Relaxed crystal structures

C6H10O2N2·H2O (P-1), relaxed in r2SCAN+rVV10:
{"group": "P-1", "cell": {"a": 6.855, "b": 7.277, "c": 8.873, "alpha": 98.18, "beta": 104, "gamma": 116.31}, "sites": [["C", "2i", 0.0436, 0.3199, 0.1518], ["C", "2i", 0.1487, 0.3376, 0.0163], ["C", "2i", 0.1658, 0.2344, 0.268], ["C", "2i", 0.2915, 0.2288, 0.0437], ["C", "2i", 0.3324, 0.7383, 0.6313], ["C", "2i", 0.4321, 0.0854, 0.249], ["H", "2i", 0.0205, 0.2617, 0.8941], ["H", "2i", 0.0363, 0.6898, 0.4749], ["H", "2i", 0.0439, 0.0972, 0.2969], ["H", "2i", 0.0733, 0.474, 0.2162], ["H", "2i", 0.1428, 0.7902, 0.8967], ["H", "2i", 0.2566, 0.9633, 0.5655], ["H", "2i", 0.2645, 0.5026, 0.0217], ["H", "2i", 0.2889, 0.3577, 0.3814], ["H", "2i", 0.3673, 0.365, 0.6485], ["H", "2i", 0.3457, 0.9683, 0.3091], ["H", "2i", 0.396, 0.2423, 0.7726], ["H", "2i", 0.4633, 0.0039, 0.1517], ["O", "2i", 0.2665, 0.5472, 0.6226], ["O", "2i", 0.4001, 0.2503, 0.6637], ["O", "2i", 0.3983, 0.1978, 0.9579], ["N", "2i", 0.2035, 0.8034, 0.5424], ["N", "2i", 0.2884, 0.1686, 0.1797]]}

C5H3O5N3 (Pna21), relaxed in r2SCAN+rVV10:
{"group": "Pna2_1", "cell": {"a": 12.254, "b": 9.68, "c": 5.326}, "sites": [["C", "4a", 0.029, 0.2283, 0], ["C", "4a", 0.0998, 0.3384, 0.014], ["C", "4a", 0.1191, 0.1423, 0.6257], ["C", "4a", 0.1845, 0.3528, 0.841], ["C", "4a", 0.1945, 0.2567, 0.6531], ["H", "4a", 0.0121, 0.9448, 0.3176], ["H", "4a", 0.0374, 0.7874, 0.6317], ["H", "4a", 0.2413, 0.4386, 0.8536], ["O", "4a", 0.0131, 0.4082, 0.3709], ["O", "4a", 0.116, 0.054, 0.4602], ["O", "4a", 0.1534, 0.5261, 0.2461], ["O", "4a", 0.1478, 0.8624, 0.0189], ["O", "4a", 0.2178, 0.7043, 0.7817], ["N", "4a", 0.0416, 0.1367, 0.818], ["N", "4a", 0.0877, 0.4314, 0.2224], ["N", "4a", 0.2178, 0.7747, 0.9728]]}

AgC3ON3 (Pbca), relaxed in r2SCAN+rVV10:
{"group": "Pbca", "cell": {"a": 7.795, "b": 11.453, "c": 10.045}, "sites": [["Ag", "8c", 0.2159, 0.0042, 0.0693], ["C", "8c", 0.0663, 0.1618, 0.3913], ["C", "8c", 0.2295, 0.6947, 0.8042], ["C", "8c", 0.2357, 0.1998, 0.3708], ["O", "8c", 0.0141, 0.1615, 0.0999], ["N", "8c", 0.0711, 0.6274, 0.0896], ["N", "8c", 0.1392, 0.631, 0.4201], ["N", "8c", 0.1944, 0.6067, 0.7543]]}

C6H4O4N2 (P21/c), relaxed in r2SCAN+rVV10:
{"group": "P2_1/c", "cell": {"a": 5.616, "b": 5.323, "c": 11.836, "beta": 115.97}, "sites": [["C", "4e", 0.0237, 0.1928, 0.4314], ["C", "4e", 0.2256, 0.589, 0.1038], ["C", "4e", 0.2499, 0.109, 0.5337], ["H", "4e", 0.3951, 0.6599, 0.1845], ["H", "4e", 0.4388, 0.1989, 0.5583], ["O", "4e", 0.1539, 0.5037, 0.7225], ["O", "4e", 0.2727, 0.0317, 0.8766], ["N", "4e", 0.0496, 0.0994, 0.8564]]}

C6H4O4N2 (P-1), relaxed in r2SCAN+rVV10:
{"group": "P-1", "cell": {"a": 3.57, "b": 5.554, "c": 9.362, "alpha": 78.7, "beta": 77.52, "gamma": 57.73}, "sites": [["C", "2i", -0.0108, 0.0065, 0.1412], ["C", "2i", 0.0233, 0.7744, 0.0903], ["C", "2i", -0.0181, 0.0064, 0.3012], ["N", "2i", -0.0329, 0.2306, 0.0516], ["H", "2i", 0.0398, 0.5933, 0.1643], ["H", "2i", -0.0133, 0.2094, 0.4438], ["O", "2i", -0.0193, 0.8112, 0.3899], ["O", "2i", -0.0198, 0.2247, 0.3343]]}

NaC3ON3 (Pbca), relaxed in r2SCAN+rVV10:
{"group": "Pbca", "cell": {"a": 7.953, "b": 11.991, "c": 9.521}, "sites": [["Na", "8c", 0.2202, 0.0211, 0.0661], ["C", "8c", 0.103, 0.1569, 0.3927], ["C", "8c", 0.212, 0.6958, 0.808], ["C", "8c", 0.2667, 0.1991, 0.3727], ["O", "8c", 0.041, 0.1685, 0.0951], ["N", "8c", 0.0275, 0.6171, 0.0883], ["N", "8c", 0.1078, 0.6341, 0.4202], ["N", "8c", 0.1969, 0.6089, 0.7565]]}
